Relaxed crystal structures

SrAu2SnS4 (I222), relaxed in r2SCAN:
{"group": "I222", "cell": {"a": 6.531, "b": 7.672, "c": 8.251}, "sites": [["Sr", "2a", 0, 0, 0], ["Au", "4h", 0.5, 0.3043, 0], ["Sn", "2d", 0, 0.5, 0], ["S", "8k", 0.2114, 0.3076, 0.836]]}

Tl2SnSeS2 (C2/m), relaxed in r2SCAN:
{"group": "C2/m", "cell": {"a": 23.735, "b": 3.975, "c": 7.43, "beta": 90.3}, "sites": [["Tl", "4i", 0.0099, 0, 0.2502], ["Tl", "4i", 0.1551, 0, 0.753], ["Sn", "4i", 0.3531, 0, 0.747], ["Se", "4i", 0.2167, 0, 0.2546], ["S", "4i", 0.4138, 0, 0.494], ["S", "4i", 0.4138, 0, 1.002]]}

CsKSnS3 (C2/m), relaxed in r2SCAN:
{"group": "C2/m", "cell": {"a": 14.141, "b": 7.124, "c": 10.16, "beta": 127.89}, "sites": [["Cs", "4i", 0.1892, 0, 0.8155], ["K", "4i", 0.4188, 0, 0.6348], ["Sn", "4i", 0.1309, 0, 0.1973], ["S", "4g", 0, 0.254, 0], ["S", "4i", 0.1301, 0, 0.4264], ["S", "4i", 0.3166, 0, 0.2488]]}

Tl2SnSeS2 (C2/m), relaxed in r2SCAN:
{"group": "C2/m", "cell": {"a": 23.691, "b": 3.907, "c": 7.59, "beta": 90.29}, "sites": [["Tl", "4i", 0.011, 0, 0.2608], ["Tl", "4i", 0.1608, 0, 0.744], ["Sn", "4i", 0.3492, 0, 0.7451], ["S", "4i", 0.2151, 0, 0.2552], ["S", "4i", 0.4081, 0, 0.4931], ["Se", "4i", 0.4148, 0, 0.004]]}
